Relaxed structures: Ia-3d Y3Al5O12(110) on F-43m VFeSb(110)

1 cell of Y3Al5O12(110) on 4 of VFeSb(110), with [1-1-1] along [1-1-1]; the film is strained by −4.2% and −4.2% in the plane and +3.0% along its normal. The learned potential PET-MAD placed the film on the substrate, for up to three pairs of terminations. DFT then relaxed up to 6 Å on each side of the interface, with the rest of the substrate held and the rest of the film rigid, and the same atoms of each slab alone.

The interface (50 Al, 44 Fe, 120 O, 44 Sb, 44 V and 30 Y atoms), relaxed in r2SCAN+rVV10:
332
Lattice="8.1151 5.7383 0 -8.1151 5.7383 0 0 0 57.6" pbc="T T F"
Sb -0.001 2.68 6.667
Sb -4.058 8.418 6.667
Sb -0.001 8.418 6.667
Sb 4.057 8.418 6.667
Fe -2.029 4.205 7.094
Fe 2.029 4.205 7.094
V -4.059 5.588 7.091
V -0.002 5.588 7.091
V 4.056 5.588 7.091
Fe -2.029 9.943 7.094
Fe 2.029 9.943 7.094
V -0.002 11.326 7.091
V -2.029 2.849 8.792
V 2.029 2.849 8.792
V -2.029 8.587 8.792
V 2.029 8.587 8.792
Fe -0.002 1.352 8.872
Fe -4.059 7.09 8.872
Fe -0.002 7.09 8.872
Fe 4.056 7.09 8.872
Sb -6.088 5.712 9.004
Sb -2.03 5.712 9.004
Sb 2.027 5.712 9.004
Sb 6.085 5.712 9.004
Sb -0.002 2.826 10.892
Sb -4.059 8.564 10.892
Sb -0.002 8.564 10.892
Sb 4.056 8.564 10.892
Fe -2.031 4.268 11.006
Fe 2.026 4.268 11.006
V -4.057 5.696 10.988
V 0.001 5.696 10.988
V 4.058 5.696 10.988
Fe -2.031 10.006 11.006
Fe 2.026 10.006 11.006
V 0.001 11.435 10.988
Fe 0 1.435 12.968
V -2.029 2.869 12.968
V 2.029 2.869 12.968
Sb -6.086 5.738 12.968
Sb -2.029 5.738 12.968
Sb 2.029 5.738 12.968
Sb 6.086 5.738 12.968
Fe -4.058 7.173 12.968
Fe 0 7.173 12.968
Fe 4.058 7.173 12.968
V -2.029 8.607 12.968
V 2.029 8.607 12.968
V 0 0 14.997
Sb -4.058 2.869 14.997
Sb 0 2.869 14.997
Sb 4.058 2.869 14.997
Fe -6.086 4.304 14.997
Fe -2.029 4.304 14.997
Fe 2.029 4.304 14.997
Fe 6.086 4.304 14.997
V -4.058 5.738 14.997
V 0 5.738 14.997
V 4.058 5.738 14.997
Sb 0 8.607 14.997
Fe 0 1.435 17.026
V -2.029 2.869 17.026
V 2.029 2.869 17.026
Sb -6.086 5.738 17.026
Sb -2.029 5.738 17.026
Sb 2.029 5.738 17.026
Sb 6.086 5.738 17.026
Fe -4.058 7.173 17.026
Fe 0 7.173 17.026
Fe 4.058 7.173 17.026
V -2.029 8.607 17.026
V 2.029 8.607 17.026
V 0 0 19.055
Sb -4.058 2.869 19.055
Sb 0 2.869 19.055
Sb 4.058 2.869 19.055
Fe -6.086 4.304 19.055
Fe -2.029 4.304 19.055
Fe 2.029 4.304 19.055
Fe 6.086 4.304 19.055
V -4.058 5.738 19.055
V 0 5.738 19.055
V 4.058 5.738 19.055
Sb 0 8.607 19.055
Fe 0 1.435 21.084
V -2.029 2.869 21.084
V 2.029 2.869 21.084
Sb -6.086 5.738 21.084
Sb -2.029 5.738 21.084
Sb 2.029 5.738 21.084
Sb 6.086 5.738 21.084
Fe -4.058 7.173 21.084
Fe 0 7.173 21.084
Fe 4.058 7.173 21.084
V -2.029 8.607 21.084
V 2.029 8.607 21.084
Sb -4.084 2.911 23.074
Sb 0.003 2.868 23.116
Sb 4.081 2.898 23.067
Fe -2.029 4.29 23.135
V -4.08 5.765 23.123
V 4.029 5.767 23.094
Sb 0.003 8.585 23.113
Fe -2.007 10.037 23.069
Fe 1.997 10.059 23.14
V 0.022 11.453 23.122
Fe 2.047 4.311 23.164
V 0.026 5.726 23.156
Sb 6.026 5.803 25.023
V 2.092 2.811 25.065
V -2.078 2.904 25.113
Sb -2.068 5.742 25.137
Fe 0.045 7.1 25.118
Fe -4.106 7.179 25.054
Fe 4.05 7.249 25.08
V -2.04 8.552 25.075
Fe 0.011 1.426 25.174
Sb -6.039 5.688 25.235
V 1.997 8.577 25.162
Sb 2.124 5.713 25.272
Fe -2.059 9.965 26.837
V -0.102 11.248 26.945
Sb 0.125 3.116 26.963
Sb -4.099 8.533 27.15
Sb 4.046 8.557 27.142
Sb -0.048 8.471 27.204
Fe -2.15 4.503 27.28
V 0.043 5.805 27.252
Fe 1.944 10.083 27.368
Fe 2.142 4.555 27.519
V 4.266 5.619 27.469
V -4.167 5.612 27.56
O -1.258 5.598 28.441
O -0.38 0.424 28.653
Al 6.482 4.802 28.986
Y -1.726 2.107 29.123
O 5.179 5.989 29.301
O -4.397 5.858 29.414
O 1.42 9.999 29.416
Al 1.473 6.355 29.717
Y -6.612 6.473 29.85
Al 3.359 3.64 29.85
O 1.758 2.992 29.975
Y -4.79 3.529 30.009
O 3 7.093 30.066
O 0.336 7.573 30.355
O -3.576 8.168 30.364
O -1.216 9.715 30.384
O -0.294 1.965 30.878
O -2.963 2.446 30.887
Al 4.386 6.437 31.038
Al 0.426 9.299 30.96
O 1.14 5.263 31.131
Al -3.79 6.555 31.072
Al 0.547 3.569 31.196
O 3.744 4.724 31.213
O -3.823 4.811 31.686
O -7.45 5.333 31.688
O -5.356 6.865 31.907
O 2.078 8.98 31.91
O -1.027 4.26 31.957
Y -2.6 9.308 32.042
Al -0.565 0.735 32.116
Al -2.633 3.629 32.13
O 5.918 5.9 32.055
Y -0.421 6.527 32.105
O -2.636 6.978 32.496
O -0.46 8.744 32.643
O 1.194 3.258 32.848
O 3.73 6.826 32.781
Y -5.693 5.029 33.222
Y 2.517 5.031 33.234
Al 2.467 7.917 33.223
Al 2.454 2.151 33.273
O 3.739 3.209 33.69
O 1.228 6.802 33.681
O -0.482 1.306 33.796
O -2.683 3.052 33.794
Al -2.613 6.503 34.231
Y -0.58 3.619 34.317
O 5.937 4.212 34.325
O -1.006 5.868 34.328
Y 5.508 6.461 34.277
Al -0.574 9.319 34.279
O -3.818 5.312 34.646
O -6.03 6.846 34.592
O 2.849 8.95 34.567
O 0.634 10.506 34.676
O 1.14 4.756 35.221
O 3.801 5.313 35.219
Al 0.441 0.73 35.389
Al -3.616 3.599 35.39
Al 4.499 3.599 35.39
Al 0.441 6.469 35.391
O -2.918 7.624 35.561
O -0.257 8.182 35.561
O 0.236 2.433 36.108
O 4.705 7.634 36.109
O -1.969 3.99 36.229
O 6.908 6.078 36.228
O 3.046 2.998 36.443
O 1.893 7.07 36.444
Al 1.436 3.623 36.51
Al 3.503 6.445 36.509
Y -4.617 6.472 36.487
Y 1.44 9.335 36.487
O -4.551 4.174 36.962
O -6.738 5.894 36.962
O 5.265 3.952 37.106
O -0.325 6.115 37.108
Y -1.586 2.165 37.571
Al -1.587 5.024 37.572
Al 6.524 5.046 37.573
Y -1.586 7.903 37.572
O -2.847 6.116 38.039
O -0.33 9.693 38.039
O 1.379 4.178 38.183
O 3.561 5.89 38.182
Al -4.613 3.623 38.635
Al -6.677 6.445 38.636
Y 3.5 3.596 38.657
Y 1.441 6.472 38.657
O -5.066 7.069 38.702
O 1.89 8.74 38.702
O -1.206 3.987 38.915
O 6.146 6.083 38.916
O 0.235 1.894 39.036
O -3.41 2.436 39.035
O -0.261 7.625 39.582
O -2.916 8.184 39.584
Al 0.441 3.6 39.754
Al -3.617 6.469 39.754
Al 4.499 6.47 39.754
Al 0.441 9.338 39.754
O -4.319 4.755 39.926
O -6.973 5.314 39.926
O 4.292 4.764 40.472
O 0.647 5.305 40.473
O 2.088 3.213 40.593
O 2.851 6.856 40.592
O -2.168 5.87 40.806
O -1.008 9.939 40.806
Y -0.558 0.728 40.852
Y -2.617 3.604 40.851
Al -0.556 6.493 40.873
Al -2.62 9.315 40.874
O -0.496 3.021 41.326
O 5.436 7.047 41.326
O -4.386 6.822 41.47
O 1.21 8.984 41.469
Al 2.47 2.176 41.936
Y -5.647 5.034 41.937
Y 2.47 5.034 41.937
Al 2.471 7.892 41.935
O 1.209 1.084 42.403
O -4.384 3.246 42.401
O -0.495 7.044 42.547
O -2.679 8.764 42.547
Al -0.555 3.575 42.999
Y -2.617 6.466 43.021
Al 5.494 6.492 42.999
Y -0.558 9.341 43.021
O -2.165 4.2 43.065
O 7.104 5.867 43.066
O 2.852 3.209 43.28
O 2.089 6.859 43.28
O 0.646 4.765 43.399
O 4.294 5.302 43.399
O -4.314 5.313 43.947
O 1.14 10.494 43.949
Al 0.441 0.731 44.119
Al -3.617 3.599 44.118
Al 4.499 3.599 44.118
Al 0.441 6.468 44.117
O -0.257 2.443 44.289
O 5.197 7.624 44.288
O -3.41 7.634 44.837
O 0.236 8.171 44.836
O -1.207 6.078 44.956
O -1.969 9.728 44.957
O 1.907 1.349 45.189
Y 1.481 3.61 45.216
Y 3.496 6.468 45.228
O 3.045 8.72 45.187
Al 1.434 9.353 45.23
Al -4.601 6.429 45.27
O 3.584 4.172 45.707
O 1.394 5.896 45.716
O -0.309 0.395 45.817
O -2.861 3.95 45.808
Y -1.578 2.178 46.199
Al -1.612 5.041 46.266
Al 6.567 5.018 46.28
Y -1.629 7.909 46.334
O -0.333 3.952 46.697
O 5.336 6.164 46.694
O -4.557 5.854 46.948
O 1.323 9.936 46.867
Y -4.704 3.555 47.424
Al 3.564 3.672 47.421
Al 1.471 6.443 47.425
Y -6.708 6.468 47.367
O 1.926 3.053 47.514
O 3.114 7.037 47.475
O -1.262 9.718 47.614
O -1.996 5.892 47.733
O 0.181 7.588 47.725
O -3.427 8.138 47.799
O -2.868 2.494 48.271
Al 0.4 3.72 48.346
O -0.198 1.98 48.376
Al 4.719 6.429 48.394
Al 0.309 9.289 48.498
O 4.026 4.825 48.607
Al -3.612 6.479 48.578
O 1.084 5.318 48.674
O 0.493 11.03 49.124
O 2.037 8.99 49.193
Al -2.393 3.784 49.294
O -5.329 6.736 49.319
O -3.839 4.699 49.411
Y -0.629 6.569 49.606
Al -0.484 0.894 49.755
O -0.818 4.136 49.762
O 5.952 6.136 49.769
Y -2.748 9.279 49.866
O -2.657 7.022 50.015
O -0.544 8.719 50.049
Y -5.914 4.88 50.379
Al 2.283 2.159 50.545
O 0.784 1.366 50.996
O 3.442 3.256 51.004

The strained slab of Ia-3d Y3Al5O12(110) alone (50 Al, 120 O and 30 Y atoms), relaxed in r2SCAN+rVV10:
200
Lattice="8.1151 5.7383 0 -8.1151 5.7383 0 0 0 35.84" pbc="T T F"
O -3.06 3.398 6.514
O -0.284 0.442 6.657
Y -1.711 2.134 7.271
Al 6.812 5.022 7.398
O 5.383 5.93 7.657
O 1.391 9.87 7.801
Y -4.587 3.655 7.945
O -4.569 5.89 7.864
O 1.686 3.112 8.099
Y -6.644 6.303 8.06
O 3.123 7.016 8.14
Al 3.305 3.445 8.472
Al 1.584 6.56 8.513
O -1.18 9.609 8.601
O 0.205 7.493 8.695
O -3.517 8.116 8.681
O -0.236 1.927 9.172
O -2.946 2.4 9.166
Al 4.506 6.413 9.249
Al 0.494 9.26 9.253
Al -3.869 6.484 9.388
Al 0.525 3.522 9.524
O 3.749 4.708 9.541
O 1.167 5.244 9.545
O -3.836 4.768 10.044
O -7.465 5.278 10.035
O -5.395 6.906 10.242
O 2.072 8.849 10.211
O -1.04 4.226 10.254
Al -0.534 0.732 10.434
Al -2.664 3.559 10.418
O 5.959 5.847 10.387
Y -2.535 9.294 10.352
Y -0.494 6.483 10.534
O -2.668 6.956 10.841
O -0.472 8.702 10.975
O 3.733 6.766 11.062
O 1.203 3.246 11.169
Y -5.697 4.97 11.483
Al 2.443 2.121 11.643
Y 2.535 5.001 11.619
Al 2.492 7.87 11.556
O 3.743 3.178 12.026
O 1.228 6.767 12.029
O -0.475 1.29 12.125
O -2.68 3.011 12.11
Y -0.593 3.575 12.649
Y 5.513 6.428 12.589
Al -2.648 6.465 12.567
Al -0.57 9.29 12.614
O -1.028 5.832 12.674
O -2.178 9.918 12.654
O -6.029 6.797 12.937
O 2.854 8.91 12.895
O -3.83 5.27 12.989
O 0.635 10.472 13.008
O 1.139 4.72 13.554
O 3.801 5.277 13.552
Al 0.441 0.694 13.722
Al -3.617 3.563 13.723
Al 4.498 3.563 13.723
Al 0.441 6.433 13.724
O -2.918 7.588 13.893
O -0.258 8.146 13.894
O 0.236 2.397 14.441
O 4.704 7.599 14.442
O -1.969 3.954 14.562
O 6.908 6.042 14.561
O 3.046 2.962 14.775
Al 1.436 3.587 14.843
Y -4.617 6.436 14.82
Al 3.503 6.41 14.842
O 1.893 7.035 14.777
Y 1.44 9.3 14.82
O -4.552 4.138 15.295
O -6.738 5.858 15.295
O 5.264 3.916 15.439
O -0.326 6.079 15.44
Y -1.587 2.129 15.904
Al -1.587 4.988 15.905
Al 6.523 5.01 15.906
Y -1.587 7.867 15.905
O -2.847 6.08 16.372
O -0.331 9.657 16.372
O 1.378 4.142 16.516
O 3.561 5.854 16.515
Al -4.614 3.588 16.968
Y 3.499 3.56 16.99
Al -6.677 6.409 16.968
Y 1.44 6.437 16.99
O -5.066 7.033 17.034
O 1.889 8.704 17.034
O -1.206 3.951 17.248
O 6.145 6.047 17.248
O 0.234 1.858 17.369
O 4.704 8.139 17.368
O -0.261 7.589 17.915
O -2.916 8.148 17.916
Al 0.441 3.564 18.087
Al -3.618 6.434 18.087
Al 4.499 6.434 18.087
Al 0.44 9.303 18.087
O -4.32 4.72 18.259
O -6.973 5.278 18.258
O 4.291 4.728 18.805
O 0.647 5.269 18.806
O 2.088 3.177 18.926
O 2.85 6.82 18.925
O -2.168 5.835 19.139
O -1.009 9.903 19.139
Y -0.559 0.692 19.184
Y -2.617 3.568 19.184
Al -0.556 6.457 19.206
Al -2.62 9.279 19.206
O -0.496 2.985 19.659
O 5.436 7.011 19.659
O -4.386 6.787 19.803
O 1.21 8.948 19.802
Al 2.469 2.14 20.269
Y -5.647 4.998 20.269
Y 2.47 4.998 20.27
Al 2.471 7.856 20.268
O 1.208 1.048 20.736
O -4.384 3.21 20.734
O -0.495 7.008 20.879
O -2.68 8.728 20.88
Al -0.556 3.54 21.332
Al 5.494 6.457 21.331
O -2.165 4.164 21.398
O 7.104 5.832 21.399
Y -2.618 6.43 21.354
Y -0.559 9.306 21.354
O 2.851 3.174 21.613
O 2.089 6.823 21.613
O 0.645 4.729 21.732
O 4.293 5.266 21.732
O -4.314 5.277 22.28
O 1.139 10.458 22.282
Al 0.441 0.695 22.452
Al -3.617 3.563 22.45
Al 4.498 3.563 22.451
Al 0.441 6.432 22.45
O -0.258 2.408 22.622
O 5.197 7.588 22.621
O -3.411 7.599 23.17
O 0.236 8.135 23.168
O -1.207 6.042 23.289
O -1.969 9.692 23.29
Y 1.48 3.574 23.549
O -6.208 7.051 23.522
O 3.044 8.684 23.52
Al -4.601 6.394 23.602
Y 3.495 6.433 23.561
Al 1.433 9.317 23.563
O 3.583 4.136 24.04
O 1.393 5.86 24.049
O -2.862 3.914 24.141
O -0.309 0.359 24.15
Y -1.578 2.143 24.531
Al -1.613 5.005 24.598
Al 6.566 4.982 24.613
Y -1.63 7.873 24.667
O -0.333 3.916 25.03
O 5.335 6.128 25.027
O 1.323 9.9 25.2
O -4.558 5.819 25.281
Y -6.708 6.432 25.7
O 1.926 3.017 25.847
Y -4.705 3.519 25.757
Al 3.564 3.636 25.754
Al 1.47 6.407 25.758
O 3.114 7.001 25.808
O -1.262 9.682 25.947
O -1.997 5.857 26.066
O 0.18 7.552 26.058
O -3.428 8.102 26.132
O -2.869 2.458 26.604
O -0.198 1.944 26.709
Al 0.4 3.684 26.679
Al 4.718 6.393 26.727
Al 0.308 9.254 26.831
O 4.026 4.789 26.94
Al -3.613 6.443 26.911
O 1.084 5.282 27.007
O 2.036 8.954 27.526
O 0.492 10.994 27.457
Al -2.394 3.749 27.627
O -3.839 4.663 27.743
O -5.33 6.7 27.652
Y -0.63 6.534 27.939
Al -0.485 0.858 28.087
O -0.818 4.1 28.094
O 5.952 6.1 28.102
Y -2.749 9.244 28.199
O -2.658 6.986 28.348
O -0.544 8.683 28.382
Y -5.914 4.844 28.712
Al 2.283 2.123 28.878
O 0.784 1.33 29.329
O 3.441 3.22 29.337
